Relaxed structures: P21/m HfSe3(001) on F-43m ErNiSb(110)

4 cells of HfSe3(001) on 3 of ErNiSb(110), with [010] along [1-1-2]; the film is strained by +2.8% and +0.7% in the plane and −0.5% along its normal. The learned potential PET-MAD placed the film on the substrate, for up to three pairs of terminations. DFT then relaxed up to 6 Å on each side of the interface, with the rest of the substrate held and the rest of the film rigid, and the same atoms of each slab alone.

The interface (30 Er, 24 Hf, 30 Ni, 30 Sb and 72 Se atoms), relaxed in r2SCAN+rVV10:
186
Lattice="4.4206 6.2516 0 -8.8411 6.2516 0 0 0 61.44" pbc="T T F"
Sb -6.631 6.313 6.912
Sb -2.211 6.313 6.912
Sb 2.21 6.313 6.912
Er -2.213 3.178 6.968
Er 2.207 3.178 6.968
Er -2.213 9.43 6.968
Ni -0.004 1.495 7.165
Ni -4.424 7.746 7.165
Ni -0.004 7.746 7.165
Er 0 0.001 9.239
Sb -4.423 3.139 9.214
Sb -0.002 3.139 9.214
Ni -2.211 4.662 9.233
Ni 2.21 4.663 9.233
Er -4.42 6.253 9.239
Er 0 6.253 9.239
Sb -4.423 9.39 9.214
Ni -2.211 10.914 9.233
Ni 0 1.563 11.478
Er -2.21 3.126 11.478
Er 2.21 3.126 11.478
Sb -6.631 6.252 11.478
Sb -2.21 6.252 11.478
Sb 2.21 6.252 11.478
Ni -4.421 7.814 11.478
Ni 0 7.815 11.478
Er -2.21 9.377 11.478
Er 0 0 13.688
Sb -4.421 3.126 13.688
Sb 0 3.126 13.688
Ni -6.631 4.689 13.688
Ni -2.21 4.689 13.688
Ni 2.21 4.689 13.688
Er -4.421 6.252 13.688
Er 0 6.252 13.688
Sb -4.421 9.377 13.688
Ni 0 1.563 15.899
Er -2.21 3.126 15.899
Er 2.21 3.126 15.899
Sb -6.631 6.252 15.899
Sb -2.21 6.252 15.899
Sb 2.21 6.252 15.899
Ni -4.421 7.814 15.899
Ni 0 7.815 15.899
Er -2.21 9.377 15.899
Er 0 0 18.109
Sb -4.421 3.126 18.109
Sb 0 3.126 18.109
Ni -6.631 4.689 18.109
Ni -2.21 4.689 18.109
Ni 2.21 4.689 18.109
Er -4.421 6.252 18.109
Er 0 6.252 18.109
Sb -4.421 9.377 18.109
Ni 0 1.563 20.319
Er -2.21 3.126 20.319
Er 2.21 3.126 20.319
Sb -6.631 6.252 20.319
Sb -2.21 6.252 20.319
Sb 2.21 6.252 20.319
Ni -4.421 7.814 20.319
Ni 0 7.815 20.319
Er -2.21 9.377 20.319
Sb -4.428 3.13 22.483
Sb -0.007 3.137 22.5
Ni -6.642 4.715 22.499
Ni -2.224 4.718 22.509
Ni 2.211 4.713 22.508
Sb -4.429 9.384 22.505
Er -0.013 0.021 22.551
Er -4.438 6.263 22.556
Er -0.003 6.253 22.551
Er -2.226 3.132 24.669
Er 2.201 3.153 24.676
Ni -0.021 7.814 24.701
Er -2.218 9.366 24.652
Ni 0.007 1.613 24.77
Sb -6.676 6.287 24.774
Sb -2.267 6.28 24.81
Sb 2.229 6.311 24.825
Ni -4.451 7.819 24.802
Sb -4.458 3.275 26.721
Sb 0.056 3.401 26.716
Sb -4.47 9.632 26.721
Ni -2.226 4.613 26.798
Ni -2.293 10.937 26.764
Ni 2.236 4.809 26.91
Er -0.068 6.459 27.048
Er -4.592 6.307 27.19
Er 0.039 0.264 27.319
Se -6.836 5.38 28.994
Se -4.6 8.41 29.034
Se 2.792 5.253 29.402
Se 0.585 2.129 29.598
Se -1.721 3.824 29.634
Se -1.516 8.237 29.596
Se -3.747 5.222 29.706
Se 0.611 6.912 29.706
Hf -8.31 6.101 30.988
Hf -6.146 9.23 31.023
Hf -3.856 2.949 31.184
Hf -1.623 6.061 31.183
Se -1.681 1.409 32.132
Se -6.107 4.503 32.114
Se 0.538 4.527 32.129
Se -3.906 7.645 32.109
Se -4.999 10.782 32.945
Se -7.196 7.635 32.971
Se -2.79 4.54 33.108
Se -0.571 7.657 33.11
Hf -0.584 2.963 34.041
Hf -5.005 6.089 34.041
Hf 1.626 6.089 34.041
Hf -2.794 9.215 34.041
Se -0.772 0.669 35.645
Se -2.596 2.135 35.644
Se -5.193 3.795 35.645
Se 1.438 3.795 35.645
Se -7.016 5.261 35.644
Se -0.385 5.261 35.644
Se -2.983 6.92 35.645
Se -4.806 8.387 35.644
Se -0.865 3.073 38.9
Se -2.685 4.545 38.884
Se -5.286 6.199 38.9
Se 1.345 6.199 38.9
Se -7.106 7.671 38.884
Se -0.475 7.671 38.884
Se -3.075 9.325 38.9
Se -4.896 10.797 38.884
Hf -2.883 2.244 40.497
Hf -7.304 5.37 40.497
Hf -0.673 5.37 40.497
Hf -5.094 8.496 40.497
Se -0.674 0.685 41.467
Se -5.095 3.811 41.467
Se 1.536 3.811 41.467
Se -2.885 6.936 41.467
Se -1.782 3.811 42.433
Se -6.203 6.937 42.433
Se 0.428 6.937 42.433
Se -3.993 10.063 42.433
Hf 0.428 2.248 43.406
Hf -3.992 5.373 43.406
Hf 2.638 5.373 43.406
Hf -1.782 8.499 43.406
Se -1.584 1.419 45.009
Se -4.181 3.079 45.01
Se -6.004 4.545 45.009
Se 0.627 4.545 45.009
Se -8.601 6.205 45.01
Se -1.971 6.205 45.01
Se -3.794 7.671 45.009
Se -6.391 9.331 45.01
Se -1.673 3.83 48.249
Se -6.094 6.955 48.249
Se 0.537 6.955 48.249
Se -3.884 10.081 48.249
Se 0.147 2.358 48.265
Se -4.274 5.484 48.265
Se 2.357 5.484 48.265
Se -2.063 8.609 48.265
Hf -1.871 1.529 49.862
Hf -6.292 4.654 49.862
Hf 0.339 4.654 49.862
Hf -4.082 7.78 49.862
Se -4.081 3.094 50.837
Se -8.502 6.22 50.837
Se -1.871 6.22 50.837
Se -6.291 9.345 50.837
Se -0.769 3.094 51.797
Se -5.189 6.22 51.797
Se 1.441 6.22 51.797
Se -2.979 9.346 51.797
Hf -2.974 4.653 52.783
Hf -7.394 7.779 52.783
Hf -0.764 7.779 52.783
Hf -5.184 10.905 52.783
Se -0.615 0.639 54.373
Se -3.108 2.418 54.363
Se -5.036 3.765 54.373
Se 1.595 3.765 54.373
Se -7.528 5.544 54.363
Se -0.898 5.544 54.363
Se -2.826 6.891 54.373
Se -5.318 8.67 54.363

The strained slab of P21/m HfSe3(001) alone (24 Hf and 72 Se atoms), relaxed in r2SCAN+rVV10:
96
Lattice="4.4206 6.2516 0 -8.8411 6.2516 0 0 0 38.4" pbc="T T F"
Se 0.536 2.146 6.782
Se -1.96 3.909 6.781
Se -3.884 5.272 6.782
Se 2.745 5.272 6.784
Se -6.38 7.035 6.781
Se 0.249 7.036 6.779
Se -1.675 8.399 6.784
Se -4.171 10.162 6.779
Hf -4.027 3.027 8.373
Hf -8.447 6.153 8.373
Hf -1.816 6.153 8.373
Hf -6.237 9.279 8.373
Se -1.817 1.464 9.353
Se -6.238 4.59 9.353
Se 0.393 4.59 9.353
Se -4.027 7.716 9.353
Se -2.922 4.59 10.314
Se -7.343 7.716 10.314
Se -0.712 7.716 10.314
Se -5.132 10.842 10.314
Hf -0.713 3.026 11.29
Hf -5.134 6.152 11.29
Hf 1.497 6.152 11.29
Hf -2.923 9.278 11.29
Se -0.901 0.732 12.894
Se -2.725 2.199 12.893
Se -5.322 3.858 12.894
Se 1.309 3.858 12.894
Se -7.145 5.324 12.893
Se -0.514 5.324 12.893
Se -3.112 6.984 12.894
Se -4.935 8.45 12.893
Se -0.994 3.137 16.149
Se -2.815 4.609 16.134
Se -5.415 6.263 16.149
Se 1.216 6.263 16.149
Se -7.235 7.734 16.134
Se -0.604 7.734 16.134
Se -3.204 9.388 16.149
Se -5.025 10.86 16.134
Hf -3.012 2.308 17.747
Hf -7.433 5.433 17.747
Hf -0.802 5.433 17.747
Hf -5.223 8.559 17.747
Se -0.803 0.748 18.716
Se -5.224 3.874 18.716
Se 1.407 3.874 18.716
Se -3.014 7 18.716
Se -1.911 3.874 19.683
Se -6.332 7 19.683
Se 0.299 7 19.683
Se -4.122 10.126 19.683
Hf 0.299 2.311 20.655
Hf -4.122 5.437 20.655
Hf 2.509 5.437 20.655
Hf -1.911 8.562 20.655
Se -1.713 1.483 22.258
Se -4.31 3.142 22.259
Se -6.133 4.609 22.258
Se 0.498 4.609 22.258
Se -8.731 6.268 22.259
Se -2.1 6.268 22.259
Se -3.923 7.734 22.258
Se -6.52 9.394 22.259
Se 0.018 2.421 25.514
Se -1.802 3.893 25.499
Se -4.403 5.547 25.514
Se 2.228 5.547 25.514
Se -6.223 7.019 25.499
Se 0.408 7.019 25.499
Se -2.192 8.673 25.514
Se -4.013 10.145 25.499
Hf -2 1.592 27.112
Hf -6.421 4.718 27.112
Hf 0.21 4.718 27.112
Hf -4.211 7.843 27.112
Se -4.21 3.157 28.086
Se -8.631 6.283 28.086
Se -2 6.283 28.086
Se -6.42 9.409 28.086
Se -0.898 3.157 29.046
Se -5.319 6.283 29.046
Se 1.312 6.283 29.046
Se -3.108 9.409 29.046
Hf -3.103 4.717 30.032
Hf -7.523 7.842 30.032
Hf -0.893 7.842 30.032
Hf -5.313 10.968 30.032
Se -0.745 0.702 31.622
Se -3.237 2.482 31.612
Se -5.165 3.828 31.622
Se 1.466 3.828 31.622
Se -7.657 5.607 31.612
Se -1.027 5.607 31.612
Se -2.955 6.954 31.622
Se -5.447 8.733 31.612
